Relaxed structures from a DFT study of AlH2(N(CH3)3) adsorbed on Mo(110)

They can include metastable forms and reference structures, such as a clean host or a free molecule. Learned potentials proposed many of the starting structures, and made any amorphous part.

A slab (AlC3H11Mo64N), relaxed in rev-vdW-DF2 with the first 32 atoms held:
80
Lattice="10.9074 0 0 -3.6358 10.2836 0 0 0 25" pbc="T T F"
Mo 0 0 6
Mo 2.727 0 6
Mo 5.454 0 6
Mo 8.181 0 6
Mo -0.909 2.571 6
Mo 1.818 2.571 6
Mo 4.545 2.571 6
Mo 7.272 2.571 6
Mo -1.818 5.142 6
Mo 0.909 5.142 6
Mo 3.636 5.142 6
Mo 6.363 5.142 6
Mo -2.727 7.713 6
Mo 0 7.713 6
Mo 2.727 7.713 6
Mo 5.454 7.713 6
Mo 0.909 1.285 8.226
Mo 3.636 1.285 8.226
Mo 6.363 1.285 8.226
Mo 9.089 1.285 8.226
Mo 0 3.856 8.226
Mo 2.727 3.856 8.226
Mo 5.454 3.856 8.226
Mo 8.181 3.856 8.226
Mo -0.909 6.427 8.226
Mo 1.818 6.427 8.226
Mo 4.545 6.427 8.226
Mo 7.272 6.427 8.226
Mo -1.818 8.998 8.226
Mo 0.909 8.998 8.226
Mo 3.636 8.998 8.226
Mo 6.363 8.998 8.226
Mo -0.897 2.587 10.438
Mo 2.715 7.695 10.438
Mo 0.001 0 10.466
Mo 2.728 -0.001 10.454
Mo 8.174 0.005 10.46
Mo 1.829 2.569 10.46
Mo 4.553 2.565 10.459
Mo 7.271 2.58 10.464
Mo 0.909 5.141 10.463
Mo 3.641 5.132 10.46
Mo 6.364 5.141 10.454
Mo 9.086 5.146 10.462
Mo -0.006 7.714 10.462
Mo 5.455 7.712 10.466
Mo 8.178 7.714 10.466
Mo 1.809 10.281 10.464
Mo 0.952 1.264 12.618
Mo 3.63 1.278 12.628
Mo 9.134 1.357 12.613
Mo -0.014 3.872 12.593
Mo 2.731 3.853 12.595
Mo 5.459 3.864 12.627
Mo 8.167 3.87 12.618
Mo -0.892 6.415 12.623
Mo 1.799 6.435 12.593
Mo 4.579 6.395 12.618
Mo 7.291 6.423 12.61
Mo 3.581 8.932 12.608
Mo -1.807 8.981 12.61
Mo 0.89 9.006 12.618
Mo 6.301 1.327 12.654
Mo 6.376 8.987 12.678
H 10.371 0.473 13.763
H 4.822 8.065 13.769
Al 7.876 0.214 14.526
H 5.913 8.43 16.023
H 6.775 9.987 16.152
H 3.526 8.32 16.472
N 4.68 10.098 16.479
C 5.974 9.372 16.584
H 9.201 1.718 16.767
H 2.629 9.792 16.935
C 3.585 9.26 17.037
H 7.449 1.648 17.104
C 8.4 1.108 17.207
H 6.195 9.161 17.644
H 3.783 9.049 18.102
H 8.61 0.924 18.274

A slab (AlC3H11Mo64N), relaxed in rev-vdW-DF2 with the first 32 atoms held:
80
Lattice="10.9074 0 0 -3.6358 10.2836 0 0 0 25" pbc="T T F"
Mo 0 0 6
Mo 2.727 0 6
Mo 5.454 0 6
Mo 8.181 0 6
Mo -0.909 2.571 6
Mo 1.818 2.571 6
Mo 4.545 2.571 6
Mo 7.272 2.571 6
Mo -1.818 5.142 6
Mo 0.909 5.142 6
Mo 3.636 5.142 6
Mo 6.363 5.142 6
Mo -2.727 7.713 6
Mo 0 7.713 6
Mo 2.727 7.713 6
Mo 5.454 7.713 6
Mo 0.909 1.285 8.226
Mo 3.636 1.285 8.226
Mo 6.363 1.285 8.226
Mo 9.089 1.285 8.226
Mo 0 3.856 8.226
Mo 2.727 3.856 8.226
Mo 5.454 3.856 8.226
Mo 8.181 3.856 8.226
Mo -0.909 6.427 8.226
Mo 1.818 6.427 8.226
Mo 4.545 6.427 8.226
Mo 7.272 6.427 8.226
Mo -1.818 8.998 8.226
Mo 0.909 8.998 8.226
Mo 3.636 8.998 8.226
Mo 6.363 8.998 8.226
Mo 8.191 0.017 10.442
Mo 0.896 5.126 10.442
Mo 2.717 7.72 10.441
Mo 5.46 0.005 10.462
Mo -0.91 2.572 10.472
Mo 1.823 2.569 10.469
Mo 4.546 2.571 10.455
Mo 7.269 2.575 10.464
Mo 3.632 5.146 10.471
Mo 6.361 5.144 10.454
Mo 9.084 5.143 10.464
Mo -2.727 7.712 10.455
Mo -0.002 7.705 10.462
Mo 5.449 7.715 10.471
Mo -3.632 10.279 10.469
Mo -0.903 10.28 10.459
Mo 0.908 1.286 12.606
Mo 3.636 1.287 12.622
Mo 6.351 1.301 12.602
Mo 9.092 1.301 12.6
Mo -0.013 3.849 12.6
Mo 2.74 3.824 12.607
Mo 5.451 3.856 12.614
Mo 8.177 3.859 12.607
Mo -0.927 6.433 12.602
Mo 1.804 6.386 12.649
Mo 4.592 6.394 12.598
Mo 7.271 6.43 12.614
Mo -1.819 8.998 12.622
Mo 0.852 9.038 12.632
Mo 3.67 9.026 12.648
Mo 6.398 8.997 12.607
H 2.284 6.165 14.443
H 4.039 8.652 14.443
Al 2.373 7.964 14.58
H 0.206 7.994 16.617
N 2.326 8.001 16.592
H 1.599 9.993 16.611
H 0.962 6.38 16.687
H 3.375 9.843 16.677
H 3.386 6.174 16.767
H 4.408 7.641 16.764
C 1.036 7.415 17.045
C 2.43 9.417 17.04
C 3.466 7.209 17.125
H 0.982 7.439 18.146
H 2.392 9.463 18.14
H 3.449 7.223 18.228

A slab (AlC3H11Mo64N), relaxed in rev-vdW-DF2 with the first 32 atoms held:
80
Lattice="10.9074 0 0 -3.6358 10.2836 0 0 0 25" pbc="T T F"
Mo 0 0 6
Mo 2.727 0 6
Mo 5.454 0 6
Mo 8.181 0 6
Mo -0.909 2.571 6
Mo 1.818 2.571 6
Mo 4.545 2.571 6
Mo 7.272 2.571 6
Mo -1.818 5.142 6
Mo 0.909 5.142 6
Mo 3.636 5.142 6
Mo 6.363 5.142 6
Mo -2.727 7.713 6
Mo 0 7.713 6
Mo 2.727 7.713 6
Mo 5.454 7.713 6
Mo 0.909 1.285 8.226
Mo 3.636 1.285 8.226
Mo 6.363 1.285 8.226
Mo 9.089 1.285 8.226
Mo 0 3.856 8.226
Mo 2.727 3.856 8.226
Mo 5.454 3.856 8.226
Mo 8.181 3.856 8.226
Mo -0.909 6.427 8.226
Mo 1.818 6.427 8.226
Mo 4.545 6.427 8.226
Mo 7.272 6.427 8.226
Mo -1.818 8.998 8.226
Mo 0.909 8.998 8.226
Mo 3.636 8.998 8.226
Mo 6.363 8.998 8.226
Mo 7.259 2.571 10.449
Mo -1.805 5.16 10.44
Mo 1.806 10.267 10.442
Mo 2.722 0.002 10.462
Mo 8.18 0 10.467
Mo 10.904 0.002 10.46
Mo 1.813 2.569 10.456
Mo 4.534 2.566 10.466
Mo 9.994 2.572 10.469
Mo 0.915 5.137 10.467
Mo 3.642 5.135 10.46
Mo 6.366 5.143 10.461
Mo -2.73 7.718 10.464
Mo -0.002 7.711 10.468
Mo 2.732 7.703 10.46
Mo 5.454 7.708 10.453
Mo 6.331 1.241 12.629
Mo 9.104 1.241 12.638
Mo 0.892 1.279 12.614
Mo 3.618 1.297 12.611
Mo 0.036 3.845 12.609
Mo 2.71 3.853 12.624
Mo 5.389 3.883 12.646
Mo 8.23 3.917 12.629
Mo -0.895 6.447 12.591
Mo 1.828 6.438 12.601
Mo 4.552 6.421 12.626
Mo 7.262 6.452 12.604
Mo -1.81 8.995 12.615
Mo 0.892 9.014 12.598
Mo 3.661 8.959 12.619
Mo 6.377 8.981 12.61
H 7.57 0.345 13.763
H 8.545 3.753 14.453
Al 7.004 2.835 14.555
H 8.542 0.807 16.176
H 6.126 0.633 16.393
H 9.348 2.385 16.389
N 7.23 2.438 16.528
C 8.53 1.746 16.746
H 5.156 2.074 16.791
H 8.032 4.359 16.922
C 6.111 1.565 16.975
H 6.255 4.24 17.076
C 7.206 3.725 17.271
H 8.661 1.531 17.82
H 6.219 1.343 18.049
H 7.311 3.538 18.352

A slab (AlC3H11Mo64N), relaxed in rev-vdW-DF2 with the first 32 atoms held:
80
Lattice="10.9074 0 0 -3.6358 10.2836 0 0 0 25" pbc="T T F"
Mo 0 0 6
Mo 2.727 0 6
Mo 5.454 0 6
Mo 8.181 0 6
Mo -0.909 2.571 6
Mo 1.818 2.571 6
Mo 4.545 2.571 6
Mo 7.272 2.571 6
Mo -1.818 5.142 6
Mo 0.909 5.142 6
Mo 3.636 5.142 6
Mo 6.363 5.142 6
Mo -2.727 7.713 6
Mo 0 7.713 6
Mo 2.727 7.713 6
Mo 5.454 7.713 6
Mo 0.909 1.285 8.226
Mo 3.636 1.285 8.226
Mo 6.363 1.285 8.226
Mo 9.089 1.285 8.226
Mo 0 3.856 8.226
Mo 2.727 3.856 8.226
Mo 5.454 3.856 8.226
Mo 8.181 3.856 8.226
Mo -0.909 6.427 8.226
Mo 1.818 6.427 8.226
Mo 4.545 6.427 8.226
Mo 7.272 6.427 8.226
Mo -1.818 8.998 8.226
Mo 0.909 8.998 8.226
Mo 3.636 8.998 8.226
Mo 6.363 8.998 8.226
Mo -0.896 2.589 10.44
Mo 2.715 7.696 10.442
Mo 4.549 10.271 10.448
Mo 0 0.004 10.461
Mo 5.454 -0.001 10.467
Mo 1.824 2.57 10.464
Mo 4.548 2.568 10.46
Mo 7.275 2.567 10.469
Mo 0.908 5.139 10.468
Mo 3.639 5.138 10.462
Mo 6.362 5.137 10.456
Mo 9.083 5.146 10.467
Mo -0.011 7.715 10.46
Mo 5.453 7.701 10.466
Mo 8.172 7.717 10.461
Mo -0.914 10.282 10.453
Mo 0.937 1.284 12.603
Mo 3.615 1.294 12.61
Mo 6.317 1.284 12.638
Mo 9.131 1.353 12.628
Mo 5.454 3.838 12.614
Mo 0.014 3.877 12.591
Mo 2.722 3.863 12.615
Mo 8.158 3.887 12.609
Mo -0.902 6.441 12.601
Mo 1.838 6.417 12.599
Mo 4.562 6.415 12.61
Mo 7.275 6.41 12.624
Mo 6.409 8.946 12.647
Mo -1.827 9.003 12.626
Mo 0.863 9.009 12.618
Mo 3.605 8.955 12.629
H 2.346 9.822 13.763
H 8.884 1.599 14.452
Al 4.879 10.125 14.555
H 6.098 0.664 16.156
H 7.343 1.922 16.384
H 3.048 8.6 16.373
N 4.418 10.21 16.525
C 6.989 0.944 16.736
H 4.715 8.124 16.785
H 9.628 1.285 16.932
C 3.932 8.873 16.964
H 6.429 9.843 17.088
C 9.279 0.303 17.278
H 6.733 0.998 17.807
H 3.678 8.904 18.036
H 9.061 0.344 18.358

A slab (AlC3H11Mo64N), relaxed in rev-vdW-DF2 with the first 32 atoms held:
80
Lattice="10.9074 0 0 -3.6358 10.2836 0 0 0 25" pbc="T T F"
Mo 0 0 6
Mo 2.727 0 6
Mo 5.454 0 6
Mo 8.181 0 6
Mo -0.909 2.571 6
Mo 1.818 2.571 6
Mo 4.545 2.571 6
Mo 7.272 2.571 6
Mo -1.818 5.142 6
Mo 0.909 5.142 6
Mo 3.636 5.142 6
Mo 6.363 5.142 6
Mo -2.727 7.713 6
Mo 0 7.713 6
Mo 2.727 7.713 6
Mo 5.454 7.713 6
Mo 0.909 1.285 8.226
Mo 3.636 1.285 8.226
Mo 6.363 1.285 8.226
Mo 9.089 1.285 8.226
Mo 0 3.856 8.226
Mo 2.727 3.856 8.226
Mo 5.454 3.856 8.226
Mo 8.181 3.856 8.226
Mo -0.909 6.427 8.226
Mo 1.818 6.427 8.226
Mo 4.545 6.427 8.226
Mo 7.272 6.427 8.226
Mo -1.818 8.998 8.226
Mo 0.909 8.998 8.226
Mo 3.636 8.998 8.226
Mo 6.363 8.998 8.226
Mo 8.193 0.017 10.441
Mo 0.896 5.124 10.44
Mo 2.723 7.725 10.448
Mo 5.454 0.012 10.466
Mo -0.908 2.574 10.468
Mo 1.825 2.567 10.467
Mo 4.545 2.576 10.456
Mo 7.268 2.575 10.462
Mo 3.633 5.146 10.469
Mo 6.36 5.144 10.46
Mo 9.083 5.143 10.464
Mo -2.722 7.714 10.453
Mo 0 7.709 10.462
Mo 5.454 7.714 10.467
Mo -3.625 10.282 10.46
Mo -0.9 10.28 10.461
Mo 0.903 1.272 12.601
Mo 3.633 1.302 12.624
Mo 6.346 1.299 12.611
Mo 9.069 1.296 12.598
Mo -0.014 3.836 12.591
Mo 2.75 3.826 12.609
Mo 8.186 3.85 12.615
Mo 5.454 3.875 12.614
Mo -0.936 6.428 12.604
Mo 1.777 6.361 12.629
Mo 4.592 6.429 12.638
Mo 7.293 6.419 12.61
Mo -1.809 8.993 12.626
Mo 0.863 9.05 12.648
Mo 3.667 9.043 12.628
Mo 6.409 8.987 12.619
H 4.924 8.173 13.763
H 2.035 6.117 14.453
Al 2.395 7.874 14.555
H 4.828 7.051 16.139
H 3.586 5.792 16.378
H 4.24 9.4 16.363
N 2.874 7.787 16.522
C 3.942 6.77 16.725
H 2.575 9.872 16.786
H 1.306 6.425 16.942
C 3.36 9.124 16.959
H 0.867 8.15 17.103
C 1.656 7.407 17.285
H 4.205 6.717 17.795
H 3.621 9.092 18.03
H 1.884 7.367 18.363
